Relaxed structures: P63mc InN(11-20) on I41/amd TaBO4(100)

1 cell of InN(11-20) on 1 of TaBO4(100), with [0001] along [001]; the film is strained by +1.2% and −4.1% in the plane and +1.3% along its normal. The learned potential PET-MAD placed the film on the substrate, for up to three pairs of terminations. DFT then relaxed up to 6 Å on each side of the interface, with the rest of the substrate held and the rest of the film rigid, and the same atoms of each slab alone.

The strained slab of P63mc InN(11-20) alone (26 In and 26 N atoms), relaxed in r2SCAN+rVV10:
52
Lattice="5.4864 0 0 0 6.2031 0 0 0 35.84" pbc="T T F"
N 1.606 0.924 7.121
N 4.35 3.086 7.123
In 3.653 1.134 7.345
In 0.91 2.876 7.346
In 3.768 4.082 8.92
In 1.025 6.132 8.919
N 1.622 4.076 8.963
N 4.365 6.138 8.964
N 1.609 0.963 10.745
N 4.353 3.049 10.746
In 3.763 0.979 10.763
In 1.02 3.033 10.763
N 1.619 4.074 12.539
In 3.768 4.074 12.54
In 1.024 6.143 12.539
N 4.362 6.143 12.54
N 1.619 0.972 14.332
In 3.768 0.973 14.334
In 1.024 3.041 14.332
N 4.362 3.042 14.334
N 1.619 4.074 16.126
In 3.768 4.074 16.127
In 1.024 6.143 16.126
N 4.362 6.143 16.127
N 1.619 0.972 17.92
In 3.768 0.973 17.921
In 1.024 3.041 17.92
N 4.362 3.042 17.921
N 1.619 4.074 19.713
In 3.768 4.074 19.715
In 1.024 6.143 19.713
N 4.362 6.143 19.715
N 1.619 0.972 21.507
In 3.768 0.973 21.508
In 1.024 3.041 21.507
N 4.362 3.042 21.509
N 1.619 4.074 23.301
In 3.768 4.074 23.302
In 1.024 6.143 23.301
N 4.362 6.143 23.302
N 1.609 0.963 25.103
In 3.761 0.98 25.069
In 1.018 3.032 25.066
N 4.352 3.049 25.103
N 1.622 4.07 26.874
In 3.768 4.089 26.922
In 1.024 6.125 26.924
N 4.365 6.144 26.875
In 3.647 1.153 28.47
In 0.902 2.853 28.465
N 1.616 0.913 28.722
N 4.358 3.094 28.718
